Relaxed structures from a DFT study of these cases:
- Ge2H6 adsorbed on Si(100)-(2×1), with one H on each dimer atom
- the reaction Ge2H6 → GeH2(GeH3)* + H* (opening one of the surface's Si-Si bonds) on Si(100)-(2×1), with one H on each dimer atom
- the reaction Si-H* + Ge2H6 → Si-GeH2(GeH3)* + H2 on Si(100)-(2×1), with one H on each dimer atom
- the reaction Si-H* + Ge2H6 → Si-GeH3* + GeH4 on Si(100)-(2×1), with one H on each dimer atom

They can include metastable forms and reference structures, such as a clean host or a free molecule. Learned potentials proposed many of the starting structures, and made any amorphous part.

A slab (GeH26Si56), relaxed in r2SCAN+rVV10 with the first 32 atoms held:
83
Lattice="10.8715 0 0 0 10.8715 0 0 0 30" pbc="T T F"
H 0.806 0.806 6.006
H 6.239 0.804 6
H 1.912 1.912 6.006
H 7.35 1.914 6
H 3.524 3.524 6.006
H 8.957 3.522 6
H 4.63 4.63 6.006
H 10.068 4.632 6
H 0.804 6.239 6
H 6.242 6.242 6.006
H 7.348 7.348 6.006
H 1.914 7.35 6
H 3.522 8.957 6
H 8.959 8.959 6.006
H 4.632 10.068 6
H 10.066 10.066 6.006
Si 0 0 6.928
Si 5.436 0 6.928
Si 2.718 2.718 6.928
Si 8.154 2.718 6.928
Si 0 5.436 6.928
Si 5.436 5.436 6.928
Si 2.718 8.154 6.928
Si 8.154 8.154 6.928
Si 4.077 1.359 8.287
Si 9.513 1.359 8.287
Si 1.359 4.077 8.287
Si 6.795 4.077 8.287
Si 4.077 6.795 8.287
Si 9.513 6.795 8.287
Si 1.359 9.513 8.287
Si 6.795 9.513 8.287
Si 8.131 0.024 9.644
Si 5.459 2.695 9.644
Si 10.849 2.742 9.645
Si 8.177 5.413 9.645
Si 2.694 5.459 9.643
Si 0.024 8.13 9.644
Si 5.414 8.177 9.644
Si 2.74 10.849 9.646
Si 1.358 1.358 10.921
Si 4.076 4.077 10.919
Si 6.795 6.794 10.919
Si 9.513 9.516 10.917
Si 6.796 1.361 11.087
Si 9.512 4.075 11.086
Si 1.358 6.794 11.086
Si 4.078 9.512 11.086
Si 0 0 12.238
Si 2.717 2.72 12.237
Si 5.437 5.433 12.236
Si 8.155 8.156 12.232
Si 5.438 0 12.486
Si 8.156 2.717 12.492
Si 0 5.433 12.49
Si 2.718 8.151 12.487
Si 9.591 1.279 13.735
Si 4.003 1.434 13.726
Si 1.435 3.999 13.736
Si 6.719 4.155 13.73
Si 4.153 6.715 13.729
Si 9.434 6.872 13.723
Si 6.875 9.435 13.729
Si 1.283 9.585 13.729
Si 2.217 0.502 14.946
Si 5.945 7.644 14.943
Si 10.367 8.657 14.949
Si 0.513 2.203 14.952
Si 4.93 3.222 14.95
Si 3.227 4.927 14.953
Si 7.649 5.944 14.954
Si 8.662 10.36 14.953
H 2.594 0.125 16.341
H 5.301 2.839 16.344
H 2.853 5.305 16.349
H 5.571 8.019 16.34
H 10.75 8.28 16.342
H 8.284 10.733 16.349
H 0.145 2.567 16.352
H 9.482 4.481 17.189
Ge 8.264 5.403 17.181
H 7.116 4.706 17.907
H 8.617 6.671 17.953

A slab (GeH26Si56), relaxed in r2SCAN+rVV10 with the first 32 atoms held:
83
Lattice="10.8715 0 0 0 10.8715 0 0 0 30" pbc="T T F"
H 0.806 0.806 6.006
H 6.239 0.804 6
H 1.912 1.912 6.006
H 7.35 1.914 6
H 3.524 3.524 6.006
H 8.957 3.522 6
H 4.63 4.63 6.006
H 10.068 4.632 6
H 0.804 6.239 6
H 6.242 6.242 6.006
H 7.348 7.348 6.006
H 1.914 7.35 6
H 3.522 8.957 6
H 8.959 8.959 6.006
H 4.632 10.068 6
H 10.066 10.066 6.006
Si 0 0 6.928
Si 5.436 0 6.928
Si 2.718 2.718 6.928
Si 8.154 2.718 6.928
Si 0 5.436 6.928
Si 5.436 5.436 6.928
Si 2.718 8.154 6.928
Si 8.154 8.154 6.928
Si 4.077 1.359 8.287
Si 9.513 1.359 8.287
Si 1.359 4.077 8.287
Si 6.795 4.077 8.287
Si 4.077 6.795 8.287
Si 9.513 6.795 8.287
Si 1.359 9.513 8.287
Si 6.795 9.513 8.287
Si 8.13 0.024 9.644
Si 5.46 2.696 9.642
Si 10.848 2.74 9.644
Si 8.177 5.411 9.643
Si 2.695 5.46 9.644
Si 0.024 8.132 9.643
Si 5.412 8.177 9.645
Si 2.74 10.848 9.643
Si 1.361 1.359 10.918
Si 4.08 4.078 10.916
Si 6.794 6.792 10.917
Si 9.515 9.515 10.917
Si 6.793 1.36 11.085
Si 9.511 4.074 11.085
Si 1.359 6.798 11.085
Si 4.073 9.513 11.085
Si 10.869 0.004 12.237
Si 2.723 2.717 12.229
Si 5.436 5.435 12.237
Si 8.16 8.149 12.227
Si 5.43 0.004 12.483
Si 8.146 2.72 12.489
Si 0.001 5.434 12.48
Si 2.715 8.157 12.491
Si 9.594 1.301 13.731
Si 3.996 1.437 13.732
Si 1.44 4.001 13.712
Si 6.713 4.153 13.735
Si 4.154 6.721 13.728
Si 9.435 6.862 13.723
Si 6.869 9.434 13.707
Si 1.279 9.595 13.734
Si 3.221 4.93 14.943
Si 7.646 5.942 14.949
Si 5.948 7.65 14.942
Si 10.363 8.646 14.946
Si 8.679 10.356 14.912
Si 2.204 0.516 14.956
Si 0.51 2.228 14.951
Si 4.923 3.226 14.953
H 2.584 0.137 16.349
H 0.145 2.65 16.332
H 5.294 2.85 16.348
H 2.833 5.307 16.334
H 8.027 5.57 16.343
H 5.576 8.042 16.334
H 10.715 8.287 16.351
H 7.889 10.299 16.369
H 8.128 1.766 16.558
H 9.925 0.378 16.978
Ge 8.443 0.548 17.519

A slab (GeH26Si56), relaxed in r2SCAN+rVV10 with the first 32 atoms held:
83
Lattice="10.8715 0 0 0 10.8715 0 0 0 30" pbc="T T F"
H 0.806 0.806 6.006
H 6.239 0.804 6
H 1.912 1.912 6.006
H 7.35 1.914 6
H 3.524 3.524 6.006
H 8.957 3.522 6
H 4.63 4.63 6.006
H 10.068 4.632 6
H 0.804 6.239 6
H 6.242 6.242 6.006
H 7.348 7.348 6.006
H 1.914 7.35 6
H 3.522 8.957 6
H 8.959 8.959 6.006
H 4.632 10.068 6
H 10.066 10.066 6.006
Si 0 0 6.928
Si 5.436 0 6.928
Si 2.718 2.718 6.928
Si 8.154 2.718 6.928
Si 0 5.436 6.928
Si 5.436 5.436 6.928
Si 2.718 8.154 6.928
Si 8.154 8.154 6.928
Si 4.077 1.359 8.287
Si 9.513 1.359 8.287
Si 1.359 4.077 8.287
Si 6.795 4.077 8.287
Si 4.077 6.795 8.287
Si 9.513 6.795 8.287
Si 1.359 9.513 8.287
Si 6.795 9.513 8.287
Si 8.131 0.023 9.646
Si 5.459 2.694 9.644
Si 10.848 2.742 9.645
Si 8.177 5.412 9.643
Si 2.695 5.459 9.644
Si 0.023 8.13 9.644
Si 5.413 8.178 9.645
Si 2.741 10.848 9.644
Si 1.36 1.358 10.919
Si 4.078 4.077 10.92
Si 6.795 6.792 10.917
Si 9.512 9.513 10.92
Si 6.794 1.36 11.087
Si 9.51 4.075 11.085
Si 1.358 6.796 11.085
Si 4.079 9.514 11.086
Si 0.002 0.001 12.235
Si 2.719 2.718 12.236
Si 5.438 5.435 12.237
Si 8.153 8.151 12.234
Si 5.436 0.002 12.49
Si 8.152 2.718 12.491
Si 10.869 5.435 12.486
Si 2.718 8.155 12.487
Si 9.59 1.278 13.727
Si 4.001 1.437 13.734
Si 1.432 4.001 13.726
Si 6.716 4.154 13.734
Si 4.153 6.721 13.727
Si 9.434 6.869 13.729
Si 6.875 9.434 13.728
Si 1.284 9.592 13.73
Si 0.505 2.213 14.949
Si 3.219 4.935 14.945
Si 10.364 8.663 14.942
Si 2.209 0.51 14.953
Si 4.921 3.232 14.952
Si 7.645 5.945 14.953
Si 5.942 7.648 14.951
Si 8.659 10.364 14.954
H 2.584 0.132 16.348
H 0.128 2.596 16.342
H 2.842 5.312 16.34
H 8.021 5.568 16.349
H 5.559 8.025 16.343
H 10.739 8.292 16.34
H 5.284 2.868 16.353
Ge 8.079 0.086 17.177
H 6.966 1.131 17.171
H 9.288 0.675 17.9
H 7.594 9.737 17.956
